Computed properties of Ba4N2FCl (R-3m)

Ba4N2FCl was derived from Ba4N2FBr (R-3m; itself a constructed crystal) by replacing Br by Cl.

Structure relaxed by r2SCAN in our DFT code. Relaxed separately: the hybrid HSE06 (our DFT code), PBEsol (our DFT code) and the machine-learned potential PET-MAD-S 1.6.

Computing times, on virtual CPUs of a shared Intel Xeon server
Method | k-points | One run
r2SCAN (our DFT code) | 7×7×7 | 88 s on 1 CPU
PBEsol (our DFT code) | 7×7×7 | 75 s on 1 CPU
r2SCAN-L (VASP) | 7×7×7 | not given
PBEsol0 (our DFT code) | 4×4×4 | 50 s on 2 CPUs
HSE06 (our DFT code) | 4×4×4 | 43 s on 2 CPUs
PET-MAD-S 1.6 | n/a | under 1 s on 1 CPU
One run is the wall time to compute the 8-atom cell from scratch, at fixed geometry with those k-points, plus any analysis of its bands, orbitals and charges, which differs between methods. Semilocal runs correct the energies, forces and stresses of PBEsol0 (our DFT code) and HSE06 (our DFT code) for a coarse k-mesh, and a single run's time leaves them out.

The HSE06 k-mesh is coarse, which can put its gap about 0.05 eV off.

Property | Method and value
Band gap (eV) | r2SCAN gives 1.23, HSE06 gives 1.95, PBEsol gives 0.90
Formation energy (eV/atom) | r2SCAN gives −1.778, HSE06 gives −1.592, PBEsol gives −1.618, PET-MAD-S 1.6 gives −1.825
Volume per atom (Å³) | r2SCAN gives 25.28, HSE06 gives 25.29, PBEsol gives 24.44, PET-MAD-S 1.6 gives 25.46
Bulk modulus (GPa) | HSE06 gives 46, PBEsol gives 49, PET-MAD-S 1.6 gives 45
Harmonic-mean electron mass (m_e) | r2SCAN gives 0.597, HSE06 gives 0.587, PBEsol gives 0.583
Harmonic-mean hole mass (m_e) | r2SCAN gives 2.71, HSE06 gives 2.45, PBEsol gives 2.42

In r2SCAN the gap is direct; the valence edge is mainly N p; the conduction edge is mainly Ba d. The hybrid PBEsol0 in our DFT code disagrees on the band gap, giving 2.50 eV.

At 0 K, r2SCAN finds no imaginary vibration at the zone centre.

{"space_group": "R-3m (No. 166, hexagonal axes)", "abc_angstrom": [4.048, 4.048, 42.755], "angles": [90, 90, 120], "sites": [["N", "6c", 0, 0, 0.2433], ["F", "3b", 0, 0, 0.5], ["Cl", "3a", 0, 0, 0], ["Ba", "6c", 0, 0, 0.1249], ["Ba", "6c", 0, 0, 0.3886]]}